Relaxed structures from a DFT study of the reaction Be (adatom) + In (top layer) → Be (top layer) + In (adatom) (an adatom's exchange into the top layer) on clean InP(110)

They can include metastable forms and reference structures, such as a clean host or a free molecule. Learned potentials proposed many of the starting structures, and made any amorphous part.

A slab (BeH12In30P30), relaxed in r2SCAN+rVV10 with the first 24 atoms held:
73
Lattice="12.4857 0 0 0 11.7716 0 0 0 22.5" pbc="T T F"
H 0 1.01 6
H 4.162 1.01 6
H 8.324 1.01 6
H 0 6.896 6
H 4.162 6.896 6
H 8.324 6.896 6
H 2.081 3.589 6.261
H 6.243 3.589 6.261
H 10.405 3.589 6.261
H 2.081 9.475 6.261
H 6.243 9.475 6.261
H 10.405 9.475 6.261
In 0 0 7.429
In 4.162 0 7.429
In 8.324 0 7.429
P 2.081 4.414 7.429
P 6.243 4.414 7.429
P 10.405 4.414 7.429
In 0 5.886 7.429
In 4.162 5.886 7.429
In 8.324 5.886 7.429
P 2.081 10.3 7.429
P 6.243 10.3 7.429
P 10.405 10.3 7.429
P 4.157 1.387 9.536
P 8.334 1.387 9.534
P 12.473 1.398 9.533
In 6.247 2.847 9.457
In 2.071 2.867 9.491
In 10.403 2.882 9.49
P 4.154 7.305 9.501
P 8.341 7.273 9.538
In 6.264 8.74 9.466
In 2.043 8.751 9.474
In 10.428 8.755 9.488
P 12.482 7.245 9.558
P 6.241 4.324 11.546
In 4.146 5.78 11.501
In 4.167 11.618 11.548
P 2.065 4.317 11.61
P 10.415 4.302 11.613
In 8.346 5.781 11.586
P 2.041 10.211 11.572
P 6.28 10.185 11.571
P 10.414 10.16 11.629
In 8.357 11.676 11.587
In 12.458 11.707 11.596
In 12.466 5.835 11.691
P 4.104 7.471 13.451
P 4.173 1.331 13.638
In 6.253 2.794 13.596
P 0.002 1.425 13.698
P 8.378 1.41 13.662
In 2.116 2.849 13.724
P 8.315 7.224 13.706
In 1.88 8.762 13.703
In 6.29 8.776 13.729
In 10.449 2.975 13.835
In 10.482 8.659 13.769
P 12.479 7.095 13.874
In 4.052 5.693 15.086
In 4.143 11.195 15.292
In 8.334 11.274 15.302
In 12.463 11.282 15.338
In 8.536 5.365 15.398
P 6.137 4.293 15.732
P 2.39 4.037 16.007
P 2.05 10.007 15.957
P 6.253 10.017 15.963
P 10.394 10.016 15.965
P 10.455 4.079 16.104
Be 4.338 3.466 16.199
In 12.432 6.055 16.538

A slab (BeH12In30P30), relaxed in r2SCAN+rVV10 with the first 24 atoms held:
73
Lattice="12.4857 0 0 0 11.7716 0 0 0 22.5" pbc="T T F"
H 0 1.01 6
H 4.162 1.01 6
H 8.324 1.01 6
H 0 6.896 6
H 4.162 6.896 6
H 8.324 6.896 6
H 2.081 3.589 6.261
H 6.243 3.589 6.261
H 10.405 3.589 6.261
H 2.081 9.475 6.261
H 6.243 9.475 6.261
H 10.405 9.475 6.261
In 0 0 7.429
In 4.162 0 7.429
In 8.324 0 7.429
P 2.081 4.414 7.429
P 6.243 4.414 7.429
P 10.405 4.414 7.429
In 0 5.886 7.429
In 4.162 5.886 7.429
In 8.324 5.886 7.429
P 2.081 10.3 7.429
P 6.243 10.3 7.429
P 10.405 10.3 7.429
P 0.005 1.399 9.534
P 4.154 1.396 9.524
P 8.307 1.399 9.524
In 2.078 2.881 9.508
In 6.231 2.873 9.478
In 10.398 2.859 9.475
P 0.01 7.264 9.534
P 4.161 7.266 9.548
P 8.334 7.283 9.519
In 2.081 8.749 9.482
In 6.246 8.739 9.471
In 10.422 8.748 9.471
P 10.41 10.252 11.534
In 4.185 11.636 11.533
P 6.238 4.3 11.6
P 10.384 4.31 11.578
In 4.157 5.783 11.607
In 8.306 5.798 11.559
In 12.46 5.781 11.59
P 2.093 10.174 11.606
P 6.252 10.156 11.593
In 0.032 11.699 11.593
In 8.308 11.686 11.568
P 2.068 4.308 11.662
P 4.215 1.355 13.583
P 8.299 7.322 13.616
P 12.395 7.347 13.589
P 0.014 1.417 13.692
P 8.385 1.384 13.657
In 6.297 2.829 13.737
P 4.11 7.215 13.742
In 10.352 8.837 13.661
In 2.138 2.825 13.789
In 10.44 2.932 13.753
In 2.03 8.741 13.775
In 6.184 8.737 13.766
In 8.384 5.429 15.244
In 4.149 11.304 15.307
In 8.303 11.272 15.323
In 12.469 11.274 15.33
In 4.372 5.295 15.361
In 12.231 5.888 15.627
P 10.387 10.013 15.945
P 6.435 4.097 15.967
P 10.405 4.206 15.958
P 6.217 10.039 15.976
P 2.075 10.052 15.979
P 2.831 3.461 16.205
Be 1.654 4.981 16.545

A slab (BeH12In30P30), relaxed in r2SCAN+rVV10 with the first 24 atoms held:
73
Lattice="12.4857 0 0 0 11.7716 0 0 0 22.5" pbc="T T F"
H 0 1.01 6
H 4.162 1.01 6
H 8.324 1.01 6
H 0 6.896 6
H 4.162 6.896 6
H 8.324 6.896 6
H 2.081 3.589 6.261
H 6.243 3.589 6.261
H 10.405 3.589 6.261
H 2.081 9.475 6.261
H 6.243 9.475 6.261
H 10.405 9.475 6.261
In 0 0 7.429
In 4.162 0 7.429
In 8.324 0 7.429
P 2.081 4.414 7.429
P 6.243 4.414 7.429
P 10.405 4.414 7.429
In 0 5.886 7.429
In 4.162 5.886 7.429
In 8.324 5.886 7.429
P 2.081 10.3 7.429
P 6.243 10.3 7.429
P 10.405 10.3 7.429
P 0.007 1.396 9.523
P 4.156 1.399 9.534
P 8.341 1.399 9.524
In 2.083 2.881 9.508
In 6.249 2.859 9.475
In 10.416 2.873 9.479
P 0.001 7.265 9.548
P 4.152 7.265 9.534
P 8.313 7.283 9.519
In 2.081 8.749 9.482
In 6.225 8.748 9.471
In 10.401 8.739 9.471
P 6.237 10.252 11.535
In 12.462 11.637 11.533
P 6.263 4.31 11.577
P 10.409 4.3 11.601
In 0.005 5.783 11.607
In 4.187 5.781 11.59
In 8.341 5.798 11.56
P 2.068 10.175 11.606
P 10.395 10.155 11.593
In 4.129 11.698 11.593
In 8.339 11.686 11.568
P 2.093 4.307 11.662
P 12.432 1.355 13.583
P 4.252 7.346 13.589
P 8.348 7.322 13.616
P 4.147 1.416 13.692
P 8.262 1.385 13.657
In 10.351 2.83 13.738
P 0.051 7.215 13.742
In 6.294 8.837 13.661
In 2.024 2.825 13.79
In 6.207 2.932 13.752
In 2.131 8.742 13.774
In 10.462 8.737 13.766
In 8.262 5.429 15.245
In 0.012 11.304 15.307
In 4.178 11.274 15.33
In 8.343 11.272 15.323
In 12.276 5.295 15.361
In 4.414 5.887 15.627
P 6.259 10.013 15.945
P 10.212 4.098 15.968
P 6.241 4.206 15.958
P 10.43 10.04 15.976
P 2.086 10.052 15.979
P 1.329 3.46 16.205
Be 2.507 4.978 16.545

A slab (BeH12In30P30), relaxed in r2SCAN+rVV10 with the first 24 atoms held:
73
Lattice="12.4857 0 0 0 11.7716 0 0 0 22.5" pbc="T T F"
H 0 1.01 6
H 4.162 1.01 6
H 8.324 1.01 6
H 0 6.896 6
H 4.162 6.896 6
H 8.324 6.896 6
H 2.081 3.589 6.261
H 6.243 3.589 6.261
H 10.405 3.589 6.261
H 2.081 9.475 6.261
H 6.243 9.475 6.261
H 10.405 9.475 6.261
In 0 0 7.429
In 4.162 0 7.429
In 8.324 0 7.429
P 2.081 4.414 7.429
P 6.243 4.414 7.429
P 10.405 4.414 7.429
In 0 5.886 7.429
In 4.162 5.886 7.429
In 8.324 5.886 7.429
P 2.081 10.3 7.429
P 6.243 10.3 7.429
P 10.405 10.3 7.429
P 4.158 1.409 9.518
P 8.333 1.398 9.527
P 12.48 1.388 9.536
In 2.066 2.868 9.483
In 6.251 2.866 9.481
In 10.409 2.873 9.483
P 4.16 7.267 9.525
P 8.332 7.27 9.547
P 12.483 7.264 9.548
In 2.081 8.742 9.474
In 6.241 8.733 9.453
In 10.413 8.755 9.487
P 6.254 10.259 11.513
P 2.059 4.275 11.612
P 6.244 4.278 11.601
P 10.393 4.264 11.627
In 4.142 5.737 11.551
In 8.323 5.761 11.591
In 12.472 5.764 11.598
P 2.079 10.206 11.579
P 10.43 10.212 11.606
In 0.024 11.72 11.617
In 4.141 11.707 11.563
In 8.358 11.703 11.584
In 6.184 8.67 13.483
P 4.146 7.203 13.584
P 0.068 1.43 13.727
P 4.158 1.437 13.655
P 8.277 1.361 13.718
P 0.004 7.261 13.673
P 8.308 7.258 13.679
In 2.108 8.7 13.673
In 10.399 8.705 13.702
In 10.413 2.829 13.803
In 6.219 2.952 13.83
In 2.151 3.021 13.89
In 3.965 11.316 15.249
In 8.389 11.204 15.32
In 12.445 11.252 15.31
In 0.1 5.407 15.403
In 8.349 5.351 15.37
P 6.097 10.013 15.773
In 4.341 5.972 15.909
P 6.245 4.198 16.01
P 10.471 4.166 15.982
P 10.403 9.929 15.992
P 2.025 9.952 15.951
P 2.267 4.364 16.057
Be 5.198 8.219 16.41

A slab (BeH12In30P30), relaxed in r2SCAN+rVV10 with the first 24 atoms held:
73
Lattice="12.4857 0 0 0 11.7716 0 0 0 22.5" pbc="T T F"
H 0 1.01 6
H 4.162 1.01 6
H 8.324 1.01 6
H 0 6.896 6
H 4.162 6.896 6
H 8.324 6.896 6
H 2.081 3.589 6.261
H 6.243 3.589 6.261
H 10.405 3.589 6.261
H 2.081 9.475 6.261
H 6.243 9.475 6.261
H 10.405 9.475 6.261
In 0 0 7.429
In 4.162 0 7.429
In 8.324 0 7.429
P 2.081 4.414 7.429
P 6.243 4.414 7.429
P 10.405 4.414 7.429
In 0 5.886 7.429
In 4.162 5.886 7.429
In 8.324 5.886 7.429
P 2.081 10.3 7.429
P 6.243 10.3 7.429
P 10.405 10.3 7.429
P 0 1.387 9.537
P 4.161 1.404 9.513
P 8.323 1.387 9.537
In 2.074 2.868 9.473
In 6.249 2.868 9.473
In 10.404 2.866 9.484
P 8.332 7.276 9.535
P 12.476 7.276 9.535
In 2.079 8.738 9.468
In 6.243 8.739 9.468
In 10.404 8.764 9.487
P 4.161 7.264 9.555
In 4.161 11.67 11.534
P 2.066 4.299 11.577
P 6.256 4.299 11.578
P 10.404 4.281 11.612
In 4.161 5.755 11.606
In 8.332 5.783 11.583
In 12.475 5.783 11.583
P 2.086 10.187 11.579
P 6.236 10.186 11.579
P 10.404 10.223 11.599
In 0.014 11.694 11.602
In 8.308 11.693 11.602
P 4.161 1.442 13.576
P 0.042 1.405 13.708
P 8.28 1.405 13.708
P 8.331 7.276 13.663
P 12.476 7.276 13.662
In 2.118 8.663 13.653
In 6.203 8.663 13.654
In 10.403 8.739 13.708
In 10.404 2.852 13.785
In 2.116 2.952 13.789
In 6.206 2.952 13.79
P 4.16 7.127 13.792
Be 4.16 5.424 15.135
In 4.16 11.362 15.21
In 0.094 5.366 15.337
In 8.227 5.365 15.337
In 8.349 11.244 15.317
In 12.456 11.243 15.317
P 2.369 4.412 15.836
P 5.952 4.411 15.837
P 2.142 10.028 15.876
P 6.178 10.028 15.877
P 10.404 4.196 15.959
P 10.403 9.972 15.983
In 4.159 7.996 16.798
